Relaxed crystal structures

NaCa2OsO6 (P21/c), relaxed in r2SCAN:
{"group": "P2_1/c", "cell": {"a": 5.445, "b": 5.789, "c": 9.437, "beta": 123.55}, "sites": [["Na", "2a", 0, 0, 0], ["Ca", "4e", 0.2196, 0.0708, 0.7396], ["Os", "2d", 0.5, 0, 0.5], ["O", "4e", 0.1639, 0.1708, 0.4507], ["O", "4e", 0.2772, 0.7309, 0.4306], ["O", "4e", 0.3925, 0.052, 0.2741]]}

NaCa2OsO6 (P21), relaxed in r2SCAN:
{"group": "P2_1", "cell": {"a": 5.515, "b": 5.746, "c": 9.726, "beta": 124.77}, "sites": [["Ca", "2a", 0.0168, 0, 0.761], ["Os", "2a", 0.4981, -0.0031, 0.254], ["Ca", "2a", 0.2302, 0.0599, 0.4956], ["Na", "2a", 0.7655, 0.9517, 0.0025], ["O", "2a", 0.1766, 0.1639, 0.2169], ["O", "2a", 0.8337, 0.8162, 0.3115], ["O", "2a", 0.2877, 0.7192, 0.2006], ["O", "2a", 0.739, 0.2677, 0.3212], ["O", "2a", 0.3871, 0.0427, 0.0384], ["O", "2a", 0.6272, 0.9584, 0.4831]]}

NaCa2OsO6 (P21/c), relaxed in r2SCANh:
{"group": "P2_1/c", "cell": {"a": 5.441, "b": 5.776, "c": 9.414, "beta": 123.46}, "sites": [["Na", "2a", 0, 0, 0], ["Ca", "4e", 0.2192, 0.0709, 0.7389], ["Os", "2d", 0.5, 0, 0.5], ["O", "4e", 0.1646, 0.1707, 0.4507], ["O", "4e", 0.2797, 0.7328, 0.4312], ["O", "4e", 0.3926, 0.0521, 0.2743]]}

CaPb2RuO6 (R-3), relaxed in r2SCAN:
{"group": "R-3", "cell": {"a": 5.936, "c": 13.541}, "sites": [["Ca", "3a", 0, 0, 0], ["Pb", "6c", 0, 0, 0.2648], ["Ru", "3b", 0, 0, 0.5], ["O", "18f", 0.0493, 0.4368, 0.2513]]}

CaPb2RuO6 (P21/c), relaxed in r2SCAN:
{"group": "P2_1/c", "cell": {"a": 5.661, "b": 5.91, "c": 9.9, "beta": 124.51}, "sites": [["Ca", "2a", 0, 0, 0], ["Pb", "4e", 0.2334, 0.0437, 0.7432], ["Ru", "2d", 0.5, 0, 0.5], ["O", "4e", 0.1782, 0.1782, 0.4575], ["O", "4e", 0.2654, 0.7312, 0.441], ["O", "4e", 0.374, 0.0432, 0.2742]]}
